Relaxed structures: amorphous SiO2/HfO2 with an oxide layer of 75% Yb and 25% B

Each slab has the added oxide between SiO2 below and HfO2 above. Learned potentials melted, quenched and relaxed it. DFT then relaxed only its middle, for up to 12 steps.

A slab (B2Hf24O108Si24Yb6), relaxed in r2SCAN:
164
Lattice="10.5 0 0 0 10.5 0 0 0 29" pbc="T T F"
O 8.038 7.598 5.277
O 9.515 9.741 5.3
O 1.297 8.131 5.362
O 1.598 0.231 5.527
O 1.614 5.299 5.48
O 8.597 4.931 5.662
O 2.584 2.646 5.777
O 6.602 9.758 5.756
Si 8.099 9.102 5.907
Si 0.568 9.525 5.86
O 4.185 0.449 6.238
Si 8.619 6.443 6.241
Si 1.216 6.733 6.203
O 0.085 3.268 6.274
Si 1.607 3.85 6.284
Si 2.69 1.112 6.359
O 10.165 6.702 6.643
Si 9.147 3.828 6.738
O 7.977 2.748 6.904
Si 5.559 10.349 6.896
O 2.138 6.81 7.538
O 8.351 9.051 7.519
O 0.426 9.484 7.486
O 6.371 1.012 7.643
O 7.773 6.522 7.614
O 2.039 4.202 7.803
O 2.243 1.185 7.929
O 9.152 0.88 8.104
Si 7.746 1.691 8.1
O 5.19 9.317 8.128
O 9.245 4.48 8.246
Si 9.56 9.828 8.274
Si 2.451 5.575 8.551
Si 8.066 5.465 8.794
O 4.051 5.562 8.796
O 6.657 4.666 8.873
O 4.243 3.007 9.111
Si 3.219 1.72 9.17
Si 5.101 4.465 9.438
O 4.073 0.475 9.631
O 7.406 2.014 9.667
Si 4.971 9.651 9.666
O 1.614 5.823 9.862
O 9.572 9.524 9.87
O 8.534 6.237 10.12
O 4.205 8.402 10.328
O 6.279 10.165 10.455
O 2.377 1.909 10.597
Si 6.88 1.112 10.955
O 5.138 4.481 11.06
Si 9.53 10.236 11.346
O 0.196 0.861 11.38
O 2.248 9.735 11.38
Si 1.636 5.875 11.474
Si 1.754 0.729 11.615
Si 9.029 5.894 11.64
O 8.204 0.57 11.729
Si 3.322 8.531 11.702
O 5.927 2.033 11.887
O 0.103 6.104 11.867
Yb 3.721 3.146 12.021
O 8.512 4.434 11.969
O 2.244 4.523 12.036
O 2.465 7.187 11.99
O 9.875 9.168 12.493
O 8.425 7.019 12.673
Yb 6.747 3.958 12.783
O 4.337 8.908 12.855
O 2.29 1.242 13.073
Si 9.335 8.062 13.565
O 6.094 5.85 13.769
O 4.157 4.016 13.92
Yb 5.819 8.117 14.023
O 6.108 10.487 14.394
O 0.01 7.513 14.496
O 8.146 8.744 14.466
O 7.313 3.184 14.62
Si 4.758 5.416 14.569
O 3.903 6.787 14.608
Si 2.414 0.583 14.652
O 3.966 1.133 14.908
O 2.146 9.539 14.864
B 5.308 0.877 14.984
Yb 1.948 7.379 15.257
B 7.311 2.199 15.472
O 1.597 1.647 15.596
O 8.328 1.391 15.915
O 5.957 1.706 15.948
Yb 2.907 3.432 15.85
O 1.592 5.165 15.911
Hf 7.618 9.964 15.944
O 4.919 4.878 16.089
O 6.02 8.623 16.087
O 9.116 9.595 17.309
O 1.584 7.19 17.525
Yb 0.295 1.618 17.573
O 4.088 3.054 17.63
O 1.596 3.327 17.68
Hf 0.564 5.163 17.655
O 4.243 6.892 17.727
O 4.216 10.359 17.731
O 6.721 6.756 17.847
O 6.727 10.38 17.817
O 6.632 3.313 17.916
O 1.27 10.223 17.883
Hf 5.495 5.123 17.963
Hf 5.383 8.557 17.998
Hf 5.408 1.548 18.129
O 9.556 3.843 18.051
O 9.655 6.612 18.149
Hf 0.154 8.531 18.206
O 9.209 1.424 19.024
Hf 8.094 3.186 19.224
Hf 2.904 6.881 19.225
Hf 2.81 10.348 19.242
Hf 2.863 3.244 19.281
Hf 8.041 6.925 19.292
Hf 8.133 10.283 19.27
O 4.07 5.02 19.403
O 1.49 5.184 19.53
O 3.953 8.614 19.526
O 4.037 1.556 19.622
O 1.511 1.622 19.674
O 7.125 5.071 19.719
O 6.727 8.566 19.671
O 9.278 8.646 19.683
O 6.769 1.522 19.75
O 1.479 8.497 19.77
O 2.684 3.322 21.369
O 7.937 3.322 21.373
O 2.687 6.822 21.366
O 7.939 6.821 21.372
O 2.687 10.322 21.367
O 7.937 10.322 21.371
O 0.157 3.323 21.564
O 5.407 3.32 21.563
O 0.158 6.822 21.563
O 5.411 6.821 21.563
O 0.158 10.322 21.56
O 5.409 10.322 21.564
Hf 1.272 5.073 21.85
Hf 1.274 8.572 21.848
Hf 1.273 1.573 21.851
Hf 6.524 1.572 21.856
Hf 6.524 5.07 21.854
Hf 6.525 8.571 21.853
Hf 3.936 3.319 22.954
Hf 9.187 3.321 22.957
Hf 3.937 6.821 22.951
Hf 9.188 6.822 22.956
Hf 3.937 10.32 22.953
Hf 9.19 10.32 22.954
O 2.642 1.573 23.326
O 7.893 1.574 23.331
O 2.641 5.076 23.324
O 7.891 5.073 23.33
O 2.642 8.575 23.323
O 7.893 8.574 23.329
O 5.084 1.571 23.381
O 10.335 1.57 23.377
O 5.082 5.069 23.376
O 10.334 5.072 23.378
O 5.084 8.57 23.376
O 10.335 8.572 23.376

A slab (B2Hf24O108Si24Yb6), relaxed in r2SCAN:
164
Lattice="10.5 0 0 0 10.5 0 0 0 29" pbc="T T F"
O 3.55 8.438 5.201
O 6.117 7.909 5.263
O 8.722 7.001 5.434
O 0.806 8.001 5.396
O 2.307 5.9 5.643
Si 2.321 7.546 5.823
O 5.354 0.035 5.86
O 6.654 5.325 5.904
Si 4.986 8.916 5.888
Si 7.18 6.887 5.993
O 6.625 2.439 6.265
Si 10.06 7.42 6.3
O 7.717 10.283 6.729
Si 6.469 0.862 6.785
O 0.992 3.598 6.836
Si 6.401 3.985 6.846
Si 1.484 5.181 6.891
O 0.138 6.085 7.061
O 4.889 4.062 7.416
O 2.421 7.739 7.438
O 9.618 8.591 7.352
O 7.299 7.582 7.479
O 4.834 8.659 7.494
Si 8.091 9.01 7.716
O 7.447 4.266 8.045
O 2.571 5.163 8.117
Si 1.266 2.675 8.171
O 0.709 1.144 8.284
Si 3.432 8.661 8.288
O 2.777 10.134 8.281
O 6.251 1.048 8.41
O 2.889 2.609 8.362
Si 3.678 4.028 8.482
O 7.781 9.46 9.205
Si 1.653 0.216 9.306
O 0.656 3.529 9.343
Si 7.654 4.846 9.564
Si 7.068 0.351 9.7
O 3.526 8.058 9.74
O 8.393 6.269 9.909
O 3.947 4.48 10.027
O 8.313 1.313 10.084
O 0.789 9.661 10.196
O 8.655 3.813 10.254
O 2.517 0.935 10.489
O 6.325 4.984 10.467
Si 10.232 3.803 10.588
O 0.158 5.336 10.919
O 6.231 10.416 10.991
Si 4.879 5.218 11.117
Si 9.449 6.405 11.152
O 9.718 7.968 11.218
Si 3.335 7.862 11.31
O 10.332 2.497 11.541
Si 8.986 1.52 11.563
O 4.723 6.89 11.555
Si 0.005 9.323 11.608
O 2.086 7.099 11.831
Si 3.212 0.586 11.913
O 3.683 9.413 11.941
O 9.494 0.027 11.986
O 4.354 1.683 12.205
Yb 5.967 8.898 12.445
O 7.951 2.128 12.578
O 4.643 4.564 12.57
O 9.197 5.942 12.721
O 0.778 9.015 12.999
O 2.181 1.015 13.118
O 7.095 7.251 13.182
Yb 2.998 3.139 13.438
Yb 6.153 1.878 13.453
O 1.196 4.539 13.703
Yb 1.055 6.797 13.672
Si 8.297 6.507 13.98
O 5.985 10.327 13.986
Yb 5.323 6.041 14.115
O 5.003 8.13 14.348
O 2.995 6.516 14.436
O 4.602 2.924 14.699
Yb 1.485 10.205 14.695
B 0.721 3.888 14.812
O 7.498 5.351 14.831
O 9.362 7.375 14.835
O 3.446 9.754 15.129
O 7.113 2.413 15.331
Si 5.125 9.652 15.26
O 1.73 3.061 15.375
O 9.999 3.957 15.355
O 1.267 8.181 15.727
Hf 3.342 7.724 15.926
O 4.843 5.85 16.098
Hf 8.17 3.786 16.155
O 0.837 0.829 16.341
O 5.49 0.398 16.364
Hf 5.186 2.425 16.544
O 5.142 8.626 16.64
Si 1.739 2.092 16.765
Hf 9.855 8.145 16.796
O 3.286 1.748 17.002
B 4.017 5.343 17.031
O 6.539 3.747 17.372
O 3.935 4.064 17.421
O 8.551 9.498 17.359
O 9.228 6.479 17.526
O 3.197 6.378 17.588
O 8.861 3.039 18.016
O 3.023 9.669 17.95
O 1.31 2.889 18.119
Hf 4.909 9.905 18.212
O 5.325 1.633 18.643
O 0.195 8.806 18.587
Hf 6.864 3.008 19.234
O 5.088 8.174 19.213
Hf 3.615 3.054 19.323
Hf 8.96 9.948 19.275
Hf 10.255 2.897 19.391
Hf 1.703 9.955 19.391
O 0.061 0.757 19.469
Hf 9.128 6.164 19.495
Hf 3.806 6.709 19.547
O 5.292 4.067 19.674
O 0.02 4.813 19.665
O 2.702 1.195 19.928
O 7.852 1.16 19.854
O 7.848 4.725 19.922
O 2.82 4.776 19.942
O 8.294 8.124 19.912
O 2.457 8.069 19.977
O 3.994 9.911 21.549
O 3.991 2.921 21.555
O 9.24 2.918 21.553
O 3.992 6.41 21.553
O 9.24 6.415 21.553
O 9.246 9.913 21.553
O 1.461 2.914 21.744
O 6.711 2.915 21.747
O 1.462 6.413 21.744
O 6.712 6.413 21.75
O 6.717 9.912 21.741
O 1.466 9.914 21.751
Hf 2.578 1.165 22.034
Hf 7.829 1.165 22.029
Hf 2.581 4.664 22.036
Hf 7.83 4.664 22.035
Hf 2.581 8.162 22.031
Hf 7.833 8.163 22.035
Hf 5.243 2.914 23.14
Hf 10.492 2.914 23.138
Hf 5.243 6.412 23.141
Hf 10.494 6.413 23.139
Hf 5.246 9.911 23.133
Hf 10.493 9.912 23.14
O 3.946 1.166 23.505
O 9.194 1.167 23.506
O 3.947 4.671 23.514
O 9.198 4.671 23.511
O 3.95 8.164 23.503
O 9.2 8.165 23.51
O 1.137 1.165 23.563
O 6.388 1.161 23.554
O 1.141 4.661 23.561
O 6.392 4.66 23.565
O 1.143 8.161 23.561
O 6.393 8.165 23.562

A slab (B2Hf24O108Si24Yb6), relaxed in r2SCAN:
164
Lattice="10.5 0 0 0 10.5 0 0 0 29" pbc="T T F"
O 10.174 3.996 5.303
O 0.719 6.55 5.371
O 10.313 9.225 5.464
O 7.575 3.194 5.605
O 9.475 1.37 5.694
O 2.319 4.42 5.682
O 6.128 1.006 5.781
Si 0.816 5 5.936
Si 9.132 2.937 6.012
O 4.923 3.544 5.956
Si 0.765 8.012 6.075
O 2.261 8.677 6.135
O 4.152 6.164 6.224
Si 10.264 0.127 6.348
Si 6.217 2.586 6.282
O 5.412 8.695 6.358
O 3.888 0.28 6.535
Si 3.755 4.588 6.455
O 1.303 0.606 6.564
Si 5.433 10.312 6.676
Si 2.505 10.096 6.937
Si 4.936 7.294 7.1
O 0.504 5.069 7.534
O 6.242 6.45 7.547
O 9.269 3.171 7.616
O 0.287 7.834 7.619
O 9.679 10.195 7.811
O 6.409 2.52 7.907
O 3.454 4.271 8.018
O 8.171 8.088 7.969
O 6.099 10.469 8.158
Si 9.75 4.507 8.401
O 4.032 7.667 8.405
Si 9.619 8.668 8.369
O 8.523 5.543 8.527
Si 7.463 6.754 8.54
O 2.544 9.824 8.529
Si 6.594 1.3 8.969
Si 3.16 8.605 9.401
Si 3.451 4.117 9.612
O 8.011 1.307 9.687
O 10.289 4.153 9.877
O 1.911 7.727 9.932
O 2.989 2.588 10.025
O 9.704 8.638 9.986
O 5.416 1.315 10.096
O 6.988 6.841 10.085
O 4.917 3.922 10.387
O 2.649 5.271 10.378
Si 4.447 2.364 10.792
O 3.995 8.986 10.761
Si 1.976 6.571 11.044
Si 8.134 1.122 11.311
Si 10.148 4.799 11.343
O 0.475 6.173 11.48
Si 7.56 6.442 11.54
Si 9.255 8.913 11.545
O 8.531 5.07 11.57
O 8.065 10.033 11.583
O 9.641 1.573 11.729
O 7.094 2.055 12.072
O 8.476 7.598 12.125
O 4.204 2.076 12.349
O 2.854 7.171 12.293
Si 3.638 8.644 12.332
O 0.128 3.822 12.51
O 6.424 5.916 12.529
O 10.46 9.241 12.515
Si 10.098 2.378 13.035
O 2.855 9.854 13.045
Yb 7.195 3.833 13.118
O 4.861 8.375 13.415
Si 4.008 2.901 13.737
O 0.799 1.581 13.767
O 5.22 3.954 13.875
O 2.65 3.744 13.967
O 8.918 2.677 14.119
Yb 5.268 6.401 14.211
Yb 0.995 9.829 14.186
O 3.743 1.693 14.869
Yb 4.296 10.033 14.905
O 7.58 4.716 15.063
Hf 1.724 2.536 15.282
O 0.051 8.304 15.538
O 2.571 9.011 15.517
O 6.941 6.933 15.604
O 3.574 6.523 15.785
O 5.966 0.124 16.034
O 0.497 3.764 16.042
B 7.038 5.573 16.047
O 1.043 0.83 16.193
Yb 8.966 3.463 16.169
O 5.498 5.099 16.28
B 4.17 5.582 16.524
Yb 8.765 7.706 16.608
Hf 1.614 7.77 16.667
O 7.756 5.262 17.324
O 10.322 6.47 17.418
O 6.85 2.444 17.573
O 3.64 4.922 17.582
O 9.205 9.588 17.649
O 4.136 9.74 17.729
Hf 5.495 0.714 17.775
O 9.476 2.138 17.832
Hf 0.223 0.451 17.933
O 4.195 2.37 17.873
Hf 5.564 3.941 18.117
O 1.401 9.217 18.083
O 2.104 6.867 18.548
O 7.524 7.722 18.582
O 5.654 5.892 18.9
O 7.014 0.373 19.144
O 1.725 0.994 19.167
Hf 0.394 5.889 19.198
Hf 8.111 2.169 19.265
Hf 3.048 9.601 19.307
Hf 7.629 5.814 19.379
Hf 3.639 5.953 19.411
Hf 8.32 9.316 19.401
Hf 2.864 2.599 19.451
O 1.797 4.347 19.455
O 6.987 3.867 19.611
O 9.443 4.562 19.72
O 9.506 0.583 19.875
O 4.193 0.731 19.905
O 4.348 4.013 19.925
O 9.705 7.525 19.929
O 4.09 7.853 19.938
O 3.028 2.444 21.503
O 8.279 2.447 21.508
O 3.019 5.93 21.506
O 8.269 5.931 21.508
O 3.026 9.434 21.505
O 8.278 9.434 21.506
O 0.302 2.436 21.698
O 5.553 2.44 21.701
O 0.296 5.933 21.702
O 5.545 5.939 21.707
O 0.303 9.431 21.694
O 5.549 9.435 21.701
Hf 4.438 0.689 21.989
Hf 9.689 0.683 21.988
Hf 4.432 4.187 21.993
Hf 9.679 4.183 21.994
Hf 4.432 7.686 21.993
Hf 9.684 7.682 21.99
Hf 1.77 2.436 23.086
Hf 7.021 2.439 23.09
Hf 1.765 5.931 23.09
Hf 7.016 5.936 23.093
Hf 1.769 9.431 23.086
Hf 7.019 9.436 23.088
O 0.621 0.681 23.513
O 3.06 0.687 23.454
O 5.872 0.687 23.516
O 8.312 0.688 23.455
O 0.615 4.183 23.52
O 3.056 4.185 23.464
O 5.865 4.187 23.522
O 8.306 4.187 23.469
O 0.618 7.684 23.518
O 3.057 7.684 23.461
O 5.867 7.691 23.523
O 8.309 7.684 23.459

A slab (B2Hf24O108Si24Yb6), relaxed in r2SCAN:
164
Lattice="10.5 0 0 0 10.5 0 0 0 29" pbc="T T F"
O 3.506 0.895 5.172
O 6.03 0.002 5.299
O 0.724 1.404 5.322
O 8.492 1.073 5.4
O 3.828 8.836 5.611
Si 4.524 10.298 5.835
Si 2.151 1.126 6.055
Si 7.138 0.727 6.245
Si 9.848 1.529 6.179
O 7.426 4.479 6.228
O 1.508 7.546 6.172
O 4.62 3.964 6.284
O 1.972 4.996 6.381
O 9.909 5.659 6.462
O 9.697 3.078 6.586
Si 2.565 8.672 6.655
O 6.497 2.115 6.815
Si 0.924 6.165 6.846
O 1.912 10.171 6.776
Si 6.124 3.7 6.887
Si 8.919 4.444 6.934
O 2.488 2.455 6.95
Si 3.104 3.962 6.951
O 7.571 10.186 7.428
O 4.598 0.019 7.473
O 9.974 0.565 7.492
O 3.237 8.404 8.129
Si 8.942 10.105 8.31
O 6.092 4.233 8.43
O 3.309 4.565 8.416
O 0.801 6.593 8.415
O 9.435 8.549 8.545
O 8.658 4.427 8.552
Si 4.135 9.627 8.758
Si 0.019 7.663 9.382
O 5.32 8.759 9.488
O 0.576 4.407 9.735
Si 2.253 4.626 9.74
O 8.514 0.135 9.755
O 3.14 10.36 9.802
Si 6.784 4.567 9.936
Si 9.536 4.975 9.879
O 6.494 6.206 10.01
O 1.049 8.637 10.139
O 9.651 6.567 10.219
O 2.675 3.297 10.541
Si 5.952 7.661 10.529
O 2.644 5.95 10.621
O 0.667 0.713 10.72
Si 1.761 10.044 10.663
O 8.276 4.444 10.783
O 6.327 0.806 10.902
O 6.02 3.494 10.954
Si 7.593 10.266 11.018
O 7.18 8.637 11.126
O 4.814 7.175 11.618
Si 5.801 2.098 11.754
Si 3.479 6.222 12.022
O 4.219 2.035 12.111
Si 3.071 3.172 12.088
O 2.181 9.906 12.232
O 8.565 0.028 12.304
O 3.629 4.653 12.59
Yb 0.127 0.942 12.711
O 1.789 2.706 12.993
O 2.87 7.135 13.175
O 9.559 7.412 13.236
O 6.425 1.766 13.26
O 5.886 9.545 13.265
Yb 3.58 9.089 13.527
Yb 8.264 8.919 13.72
Si 5.897 0.454 14.064
O 9.702 2.626 14.121
O 10.253 9.947 14.276
O 7.643 3.94 14.498
O 4.402 0.549 14.649
Yb 0.947 3.714 14.669
Si 10.029 6.999 14.722
B 8.646 3.101 14.883
B 0.821 9.307 14.854
O -0.001 5.495 14.967
O 2.048 9.934 14.982
O 0.766 7.999 15.286
O 6.926 0.073 15.353
O 8.712 7.61 15.57
O 5.095 5.582 15.725
O 5.19 8.63 16.04
Hf 6.52 4.276 16.106
O 1.797 2.526 16.209
Yb 3.123 0.748 16.275
O 8.615 2.809 16.268
O 5.218 2.852 16.434
Si 6.093 9.867 16.593
Hf 5.074 6.924 17.082
O 7.005 6.06 17.394
O 5.247 0.412 17.505
O 3.167 6.842 17.746
Yb 8.724 7.743 17.698
O 7.089 9.225 17.718
O 2.89 9.597 17.739
O 10.437 4.172 17.92
O 0.1 6.745 17.86
O 10.364 9.294 17.93
Hf 1.644 3.075 18.138
O 3.414 4.155 18.076
Hf 8.909 2.826 18.238
O 6.905 3.634 18.168
Hf 1.575 8.066 18.23
Hf 4.935 2.72 18.413
O 3.087 1.64 18.476
O 0.216 1.731 18.728
O 8.295 1.079 18.971
O 5.226 6.455 19.161
Hf 6.924 5.316 19.423
Hf 10.416 5.538 19.477
Hf 3.382 5.575 19.492
O 8.577 6.475 19.502
Hf 3.568 10.419 19.456
Hf 6.75 10.367 19.494
Hf 10.129 10.458 19.461
O 5.293 1.281 19.81
O 1.669 6.735 19.813
O 8.721 3.983 19.933
O 1.622 4.14 19.945
O 5.093 9.2 19.936
O 1.612 9.51 19.92
O 5.107 4.083 19.983
O 8.53 9.289 19.996
O 3.36 5.236 21.589
O 6.864 5.235 21.584
O 10.375 5.235 21.588
O 3.369 10.485 21.596
O 6.872 10.486 21.598
O 10.373 10.487 21.592
O 3.372 2.709 21.789
O 6.876 2.71 21.786
O 10.374 2.709 21.791
O 3.367 7.96 21.79
O 6.869 7.959 21.781
O 10.368 7.961 21.784
Hf 1.622 3.826 22.077
Hf 5.122 3.825 22.07
Hf 8.625 3.824 22.073
Hf 1.618 9.077 22.077
Hf 5.119 9.077 22.08
Hf 8.62 9.077 22.076
Hf 3.373 1.24 23.18
Hf 6.874 1.242 23.18
Hf 10.374 1.238 23.18
Hf 3.365 6.487 23.174
Hf 6.867 6.49 23.169
Hf 10.368 6.491 23.174
O 5.115 5.196 23.539
O 8.618 5.199 23.54
O 1.625 2.389 23.607
O 5.125 2.389 23.6
O 8.623 2.39 23.607
O 1.619 5.197 23.551
O 1.614 7.639 23.604
O 5.12 7.637 23.602
O 8.615 7.639 23.601
O 1.62 10.446 23.552
O 5.122 10.447 23.553
O 8.627 10.446 23.55

A slab (B2Hf24O108Si24Yb6), relaxed in r2SCAN:
164
Lattice="10.5 0 0 0 10.5 0 0 0 29" pbc="T T F"
O 3.889 1.062 5.337
O 4.682 3.587 5.253
O 5.248 6.187 5.33
O 7.399 4.626 5.365
O 4.439 8.883 5.427
O 2.062 2.992 5.69
Si 5.783 4.693 5.748
O 0.279 1.008 5.769
O 9.86 3.636 5.941
Si 3.622 2.554 5.976
O 8.658 9.953 6.026
O 9.553 6.292 6.099
Si 5.192 7.603 6.125
Si 4.602 10.347 6.134
O 6.201 0.14 6.302
Si 0.587 2.57 6.261
Si 8.778 4.847 6.265
O 6.732 8.081 6.402
O 0.325 8.695 6.536
Si 10.162 10.208 6.567
Si 7.301 9.563 6.804
Si 10.303 7.266 7.19
O 5.727 4.439 7.341
O 4.367 7.405 7.495
O 3.867 2.398 7.596
O 4.069 10.345 7.679
O 8.222 4.952 7.812
O 1.017 6.368 7.806
O 0.714 2.523 7.877
O 10.142 0.188 8.121
O 9.318 7.638 8.434
O 7.586 9.566 8.407
Si 6.739 4.906 8.498
Si 4.22 1.172 8.621
Si 10.347 1.604 8.888
O 3.369 5.606 8.927
Si 4.479 6.776 8.969
Si 1.765 5.575 9.087
O 6.008 6.222 9.111
O 8.973 2.391 9.33
O 5.636 1.07 9.353
Si 8.452 8.551 9.439
O 1.525 4.026 9.521
O 6.941 3.871 9.741
O 3.167 1.71 9.771
O 2.204 9.649 9.903
O 4.133 7.784 10.155
O 0.703 1.533 10.268
Si 2.027 2.685 10.347
O 1.33 6.458 10.355
O 9.03 9.776 10.361
Si 8.362 3.536 10.486
O 7.942 7.466 10.523
Yb 7.251 0.785 10.578
O 9.023 4.972 10.865
Si 3.206 8.893 10.87
Yb 0.501 9.942 11.125
Si 8.582 6.412 11.644
O 8.207 2.483 11.695
O 2.157 3.065 11.858
Si 1.145 6.859 11.89
O 10.05 7.125 12.044
O 1.934 8.33 11.983
O 4.087 9.646 11.96
O 6.949 0.296 12.551
O 7.612 6.177 12.857
O 1.923 6.022 12.979
O 10.3 10.46 12.995
O 4.792 1.842 13.143
O 4.603 7.382 13.467
Yb 2.886 2.374 13.65
O 2.379 0.215 13.699
Si 5.87 0.816 13.672
Yb 8.761 1.538 13.804
Hf 3.732 8.975 13.834
Si 0.851 0.381 14.173
O 0.512 1.974 14.251
Yb 6.081 6.209 14.392
O 5.252 10.037 14.546
Si 2.174 6.076 14.609
O 6.868 1.479 14.77
O 3.574 5.368 14.927
O 0.832 5.341 15.108
O 8.952 3.137 15.239
O 2.3 7.667 15.198
O 5.892 4.3 15.302
O 8.869 10.418 15.448
O 2.416 3.082 15.597
O 0.71 10.201 15.606
Hf 0.42 3.573 15.809
O 6.512 7.407 16.103
Hf 7.197 3.079 16.302
B 9.972 10.271 16.252
Yb 6.854 10.045 16.398
Hf 4.024 4.077 16.473
O 0.049 7.755 16.619
O 5.119 2.371 16.713
Si 1.661 7.743 16.866
O 7.569 1.359 17.349
O 2.053 6.303 17.52
O 7.59 4.452 17.589
O 10 10.287 17.617
O 0.405 3.892 17.673
O 2.228 8.992 17.695
O 5.16 0.252 17.757
O 5.042 5.271 17.771
B 5.153 1.634 17.906
Hf 6.495 6.629 17.958
O 7.739 9.204 18.079
Hf 9.448 8.144 18.198
O 3.108 3.717 18.254
O 8.426 6.553 18.561
O 5.375 7.923 18.906
Hf 1.613 4.975 18.961
Hf 8.516 0.763 19.072
O 5.214 2.318 19.068
O 8.795 2.64 19.295
Hf 8.564 4.544 19.442
O 0.359 8.094 19.5
Hf 1.424 9.718 19.502
Hf 4.795 4.238 19.557
Hf 5.146 9.714 19.554
O 6.623 5.237 19.927
O 6.798 0.26 20.032
O 10.351 0.346 19.988
O 10.365 5.292 19.954
O 3.291 10.417 19.964
O 3.279 5.456 20.052
O 1.529 4.194 21.641
O 5.028 4.193 21.641
O 8.523 4.195 21.644
O 1.538 9.444 21.638
O 5.04 9.443 21.642
O 8.534 9.445 21.638
O 1.531 1.473 21.831
O 5.032 1.472 21.838
O 8.531 1.476 21.835
O 1.532 6.722 21.835
O 5.035 6.723 21.837
O 8.533 6.723 21.836
Hf 3.281 0.359 22.121
Hf 6.782 0.359 22.124
Hf 10.281 0.36 22.117
Hf 3.282 5.609 22.122
Hf 6.781 5.608 22.125
Hf 10.281 5.609 22.124
Hf 1.529 2.944 23.224
Hf 5.029 2.947 23.227
Hf 8.528 2.945 23.228
Hf 1.535 8.197 23.223
Hf 5.037 8.196 23.228
Hf 8.535 8.196 23.225
O 3.276 1.801 23.647
O 10.281 1.798 23.648
O 3.277 4.244 23.599
O 6.772 4.241 23.602
O 10.274 4.241 23.598
O 3.284 7.053 23.647
O 3.287 9.495 23.599
O 6.788 9.492 23.601
O 10.284 9.492 23.59
O 6.78 1.798 23.652
O 6.786 7.049 23.653
O 10.286 7.05 23.651

A slab (B2Hf24O108Si24Yb6), relaxed in r2SCAN:
164
Lattice="10.5 0 0 0 10.5 0 0 0 29" pbc="T T F"
O 6.951 3.549 5.184
O 6.337 0.711 5.254
O 8.089 6.135 5.51
O 4.456 2.57 5.554
O 9.718 8.455 5.566
Si 6.037 2.273 5.695
O 7.079 8.586 5.736
O 1.895 8.942 5.718
O 0.237 0.528 5.861
Si 8.378 7.651 6.101
O 2.039 2.406 6.191
Si 7.242 4.876 6.156
O 3.613 6.975 6.245
Si 0.393 9.435 6.16
O 4.548 9.423 6.225
Si 6.135 9.835 6.175
O 5.799 5.492 6.55
Si 3.227 8.515 6.573
O 9.952 2.892 6.682
Si 0.662 1.818 6.767
Si 3.451 2.865 6.81
O 3.433 4.455 7.092
Si 4.321 5.8 7.116
O 6.229 2.314 7.293
O 8.01 4.345 7.501
O 8.595 7.397 7.689
O 6.647 10.227 7.673
O 0.296 9.447 7.773
Si 8.977 3.139 7.965
O 2.76 8.645 8.147
O 3.767 2.085 8.227
Si 6.831 1.205 8.294
O 0.946 1.65 8.378
O 8.358 1.677 8.396
O 4.397 6.359 8.612
Si 1.286 8.733 8.834
O 0.512 7.299 9.011
Si 9.365 7.307 9.106
O 9.932 3.505 9.247
O 5.896 1.349 9.61
Si 4.371 1.868 9.745
Si 0.734 2.642 9.702
O 8.877 5.97 9.81
O 8.925 8.602 9.98
O 1.907 3.684 10.139
Si 4.801 6.498 10.148
O 1.316 9.343 10.274
O 6.293 5.983 10.35
O 3.572 0.743 10.643
O 7.597 3.767 10.575
O 4.871 8.06 10.632
O 4.327 3.201 10.68
Si 7.712 5.338 10.738
O 8.153 0.514 10.922
O 3.631 5.694 10.931
O 0.324 1.919 11.134
Si 3.109 4.184 11.154
Si 8.536 9.521 11.245
Yb 8.605 2.363 11.646
Si 0.957 8.869 11.771
Si 5.646 8.483 12.001
O 7.231 8.846 11.973
O 9.988 9.539 12.138
Si 3.508 0.2 12.181
O 8.182 5.788 12.235
O 1.104 7.459 12.443
O 2.044 9.932 12.408
O 4.792 9.777 12.556
O 2.678 4.154 12.719
O 5.551 7.169 12.937
Hf 0.735 1.131 13.055
O 3.162 1.34 13.257
O 9.366 1.313 13.475
O 7.989 3.54 13.561
Si 8.13 5.161 13.734
O 1.109 2.702 14.23
B 5.97 6.857 14.216
Si 2.25 3.909 14.287
O 9.481 5.598 14.536
O 6.812 5.813 14.469
Yb 0.735 7.03 14.464
O 1.226 0.102 14.72
O 1.541 5.154 15.021
Yb 8.219 1.998 15.132
O 3.381 3.229 15.237
O 5.522 7.662 15.206
Hf 2.808 1.321 15.409
O 9.815 8.463 15.459
O 4.082 10.428 15.732
O 6.793 0.575 15.761
O 1.937 7.909 16.05
Hf 5.706 9.445 15.972
B 8.852 7.92 16.273
Hf 0.334 10.164 16.414
O 8.218 3.672 16.483
Yb 10.171 4.72 16.598
O 7.735 8.665 16.637
O 9.298 0.812 16.701
O 8.961 6.773 17.014
O 1.792 0.927 17.133
O 0.576 3.15 17.62
Yb 7.489 0.481 17.915
Hf 1.961 7.569 17.934
O 0.959 5.899 17.987
O 0.615 9.026 18.033
O 5.838 9.391 17.98
O 6.399 5.931 18.117
O 6.375 2.293 18.196
Hf 7.266 4.132 18.172
Hf 7.583 7.653 18.533
O 8.985 4.609 18.888
Hf 1.576 2.269 18.965
O 3.41 3.13 19.003
O 3.718 7.698 18.956
O 8.45 9.552 19.073
O 3.685 0.51 19.497
Hf 4.977 2.156 19.695
Hf 10.445 5.642 19.735
Yb 4.899 5.923 19.655
O 9.077 7.248 19.72
Hf 4.772 9.426 19.718
Hf 10.231 9.197 19.81
O 0.756 0.497 20.034
O 6.046 4.03 20.068
O 1.06 7.519 20.139
O 6.168 7.612 20.128
O 6.188 0.433 20.152
O 1.031 3.976 20.199
O 10.239 2.25 21.802
O 4.988 2.25 21.809
O 4.988 5.75 21.809
O 10.239 5.751 21.803
O 4.989 9.249 21.809
O 10.24 9.249 21.804
O 2.266 2.245 22.004
O 7.514 2.245 22.005
O 2.267 5.745 22.003
O 7.515 5.746 22.004
O 2.268 9.245 22.001
O 7.517 9.244 22.005
Hf 1.155 0.495 22.288
Hf 6.404 0.494 22.293
Hf 1.154 3.995 22.287
Hf 6.403 3.995 22.293
Hf 1.154 7.495 22.287
Hf 6.403 7.495 22.293
Hf 3.739 2.244 23.394
Hf 8.992 2.244 23.388
Hf 3.738 5.744 23.393
Hf 8.991 5.745 23.389
Hf 3.739 9.243 23.392
Hf 8.992 9.243 23.391
O 2.594 0.495 23.816
O 5.035 0.497 23.765
O 7.846 0.494 23.816
O 10.286 0.499 23.761
O 2.594 3.996 23.815
O 5.035 3.997 23.767
O 7.846 3.995 23.815
O 10.286 3.996 23.759
O 2.593 7.495 23.814
O 5.035 7.498 23.767
O 7.846 7.494 23.817
O 10.287 7.498 23.761
